Relaxed structures: Fm-3m Ir(110) on Pm-3m ThTe(110)

2 cells of Ir(110) on 1 of ThTe(110), with [001] along [001]; the film is strained by +0.5% and +0.5% in the plane and −0.1% along its normal. The learned potential PET-MAD placed the film on the substrate, for up to three pairs of terminations. DFT then relaxed up to 6 Å on each side of the interface, with the rest of the substrate held and the rest of the film rigid, and the same atoms of each slab alone.

The interface (Ir18Te5Th5), relaxed in r2SCAN+rVV10:
28
Lattice="3.852 0 0 0 5.4475 0 0 0 38.4" pbc="T T F"
Te 1.916 2.73 7.336
Th 3.838 0.008 7.674
Te 1.92 0.001 10.21
Th 3.847 2.727 10.153
Th 0 0 12.889
Te 1.926 2.724 12.889
Th 0 2.719 15.62
Te 1.926 5.443 15.569
Te 1.926 2.72 18.16
Th 3.851 5.443 18.643
Ir 1.925 1.359 20.43
Ir 1.925 4.077 20.431
Ir 3.851 5.441 21.702
Ir 3.851 2.718 21.775
Ir 1.925 1.35 23.075
Ir 1.925 4.085 23.075
Ir 3.851 2.717 24.452
Ir 3.851 5.441 24.465
Ir 1.925 1.356 25.808
Ir 1.925 4.08 25.808
Ir 3.851 2.718 27.124
Ir 3.851 5.441 27.124
Ir 1.927 1.355 28.5
Ir 1.927 4.079 28.5
Ir 0.003 2.717 29.899
Ir 0.003 5.441 29.899
Ir 1.93 1.356 31.087
Ir 1.93 4.08 31.087

The strained slab of Fm-3m Ir(110) alone (Ir18), relaxed in r2SCAN+rVV10:
18
Lattice="3.852 0 0 0 5.4475 0 0 0 24" pbc="T T F"
Ir 1.922 1.352 6.732
Ir 1.922 4.076 6.732
Ir 3.848 2.714 7.911
Ir 3.848 5.438 7.911
Ir 1.922 1.352 9.322
Ir 1.922 4.076 9.322
Ir 3.848 2.714 10.656
Ir 3.848 5.438 10.656
Ir 1.922 1.352 12.006
Ir 1.922 4.076 12.006
Ir 3.848 2.714 13.323
Ir 3.848 5.438 13.323
Ir 1.924 1.352 14.699
Ir 1.924 4.075 14.699
Ir 0 2.714 16.098
Ir 0 5.438 16.098
Ir 1.927 1.353 17.286
Ir 1.927 4.076 17.286
